Relaxed structures from a DFT study of the aqueous cleavage of the Si-O bond of Si(OSiH3)F2-OSiH3 (a cluster model of SiO2) by HF2⁻; 3 further explicit waters

They can include metastable forms and fragments. Learned potentials proposed many of the starting structures.

The reactants' complex (4 F, 13 H, 5 O and 3 Si atoms, charge -1, singlet), relaxed in B3LYP-D4 in a continuum of water:
25
pbc="F F F"
F -2.684 0.619 2.473
Si -1.626 0.39 1.289
F -0.264 0.158 2.088
O -1.599 1.745 0.448
Si -1.366 2.514 -1.004
O -2.092 -0.929 0.522
Si -2.07 -1.892 -0.827
F 0.353 -0.024 -0.746
F 0.808 -0.117 -3.043
O 2.194 1.633 0.425
O 3.139 -0.389 2.19
O 1.727 -1.96 0.449
H 0.046 2.917 -1.149
H -1.789 1.639 -2.117
H -2.223 3.721 -0.967
H -0.865 -2.746 -0.823
H -2.138 -1.067 -2.051
H -3.278 -2.745 -0.737
H 4.078 -0.609 2.102
H 1.091 -2.572 0.85
H 0.601 -0.075 -2.047
H 2.667 -1.041 1.614
H 2.602 1.022 1.075
H 1.513 1.079 -0.015
H 1.174 -1.273 -0.001

The products' complex (4 F, 13 H, 5 O and 3 Si atoms, charge -1, singlet), relaxed in B3LYP-D4 in a continuum of water:
25
pbc="F F F"
F -0.928 2.754 -0.202
Si 0.255 1.539 0.022
F -0.297 0.761 -1.377
O 1.326 0.199 0.343
Si 2.361 -0.038 1.595
O 0.904 -1.959 -1.095
Si 0.557 -1.862 -2.711
F 0.709 2.285 1.482
F 1.402 2.418 -0.845
O -1.078 0.599 1.013
O -1.2 -2.029 0.693
O -3.412 1.847 0.537
H 3.046 -1.332 1.343
H 1.659 -0.134 2.9
H 3.394 1.025 1.684
H -0.883 -1.609 -2.96
H 0.899 -3.187 -3.286
H 1.371 -0.815 -3.376
H 1.09 -1.098 -0.613
H -1.113 -0.399 0.897
H -0.955 -2.505 1.501
H -2.002 0.95 0.909
H -3.822 2.256 1.315
H -0.464 -2.195 0.06
H -2.818 2.531 0.172

An intermediate (4 F, 13 H, 5 O and 3 Si atoms, charge -1, singlet), relaxed in B3LYP-D4 in a continuum of water:
25
pbc="F F F"
F 2.695 -0.456 0.131
Si 1.236 0.219 0.732
F -0.171 0.902 1.405
O 0.405 -1.19 0.401
Si 0.919 -2.686 -0.106
O 1.271 1.423 -0.418
Si 2.376 1.809 -1.595
F 1.978 0.42 2.178
F -3.874 -0.755 1.064
O -2.01 -0.271 3.13
O -1.435 2.007 -1.139
O -2.155 -0.559 -0.6
H 1.912 -3.25 0.838
H 1.492 -2.624 -1.47
H -0.289 -3.543 -0.124
H 1.843 3.013 -2.273
H 3.696 2.122 -0.999
H 2.513 0.713 -2.582
H -3.143 -0.661 0.339
H -1.325 0.127 2.56
H -2.738 -0.468 2.511
H -0.499 1.918 -0.858
H -1.393 2.232 -2.081
H -2.001 0.39 -0.853
H -1.305 -0.834 -0.189

An intermediate (4 F, 13 H, 5 O and 3 Si atoms, charge -1, singlet), relaxed in B3LYP-D4 in a continuum of water:
25
pbc="F F F"
F 0.739 -2.359 -1.294
Si 0.712 -1.392 0.096
F -0.974 -1.595 0.182
O 0.632 -0.284 1.437
Si 1.834 0.498 2.229
O 0.397 0.097 -1.082
Si 1.52 0.791 -2.126
F 1.021 -2.72 1.08
F 2.367 -1.05 -0.134
O -1.811 0.876 1.843
O -2.995 -1.111 -1.589
O -1.825 1.283 -0.847
H 1.206 1.202 3.378
H 2.507 1.516 1.384
H 2.864 -0.431 2.76
H 0.734 1.713 -2.978
H 2.146 -0.261 -2.95
H 2.54 1.554 -1.379
H -2.427 0.575 -1.175
H -3.844 -1.362 -1.195
H -0.936 0.419 1.751
H -2.315 -1.452 -0.97
H -1.641 1.637 2.417
H -0.517 0.593 -0.978
H -1.936 1.262 0.139

An intermediate (4 F, 13 H, 5 O and 3 Si atoms, charge -1, singlet), relaxed in B3LYP-D4 in a continuum of water:
25
pbc="F F F"
F 1.216 -0.094 -2.787
Si 1.019 -0.255 -1.101
F 2.698 -0.018 -0.899
O 0.85 -0.431 0.693
Si 1.299 -1.738 1.591
O -0.726 -0.473 -1.298
Si -1.536 -1.82 -1.747
F 0.772 1.439 -0.953
F 1.272 -1.953 -1.216
O -2.231 1.367 -0.054
O 1.133 3.199 1.049
O -0.502 1.326 1.829
H 0.424 -2.915 1.373
H 1.162 -1.329 3.014
H 2.708 -2.133 1.355
H -1.479 -2.903 -0.732
H -1.067 -2.373 -3.044
H -2.965 -1.434 -1.907
H 0.083 0.557 1.38
H 1.148 2.702 0.201
H -3.087 0.953 0.135
H 0.761 4.068 0.834
H -1.715 0.693 -0.583
H -1.293 1.409 1.18
H 0.057 2.157 1.687

An intermediate (4 F, 13 H, 5 O and 3 Si atoms, charge -1, singlet), relaxed in B3LYP-D4 in a continuum of water:
25
pbc="F F F"
F -2.845 -0.702 1.093
Si -1.186 -0.366 1.181
F -0.907 -2.017 1.519
O -1.1 -0.894 -0.685
Si -1.455 -2.412 -1.322
O 0.528 -0.064 1.118
Si 1.812 -1.078 1.12
F -1.479 1.201 0.634
F -1.302 0.053 2.806
O 0.782 3.074 -1.296
O 0.244 0.611 -2.239
O 1.278 2.526 1.323
H -1.551 -2.213 -2.786
H -0.381 -3.382 -1.025
H -2.743 -2.871 -0.771
H 1.948 -1.826 2.397
H 1.759 -2.058 0.006
H 3.029 -0.244 0.945
H 1.112 0.21 -2.4
H -0.552 -0.254 -1.282
H 0.947 1.59 1.299
H 0.436 1.524 -1.885
H 0 3.644 -1.357
H 0.944 2.959 -0.323
H 0.682 2.988 1.931

An intermediate (4 F, 13 H, 5 O and 3 Si atoms, charge -1, singlet), relaxed in B3LYP-D4 in a continuum of water:
25
pbc="F F F"
F 0.326 -0.539 2.553
Si -0.637 -0.446 1.17
F -1.784 0.492 2.009
O -1.463 -0.232 -0.325
Si -2.906 0.361 -0.784
O 0.629 -1.348 0.265
Si 0.447 -1.855 -1.304
F 2.819 -1.611 1.188
F -1.45 -1.876 1.57
O 0.312 1.174 0.816
O 0.285 2.217 -1.65
O 2.917 1.116 1.383
H -3.014 1.826 -0.552
H -4.041 -0.299 -0.084
H -3.058 0.116 -2.242
H 1.644 -2.7 -1.564
H 0.468 -0.75 -2.29
H -0.752 -2.699 -1.506
H 1.848 -1.516 0.818
H 1.282 1.174 1.063
H -0.476 2.8 -1.8
H 0.252 1.525 -0.116
H 3.113 1.42 2.283
H 0.183 1.507 -2.305
H 3.056 0.144 1.403
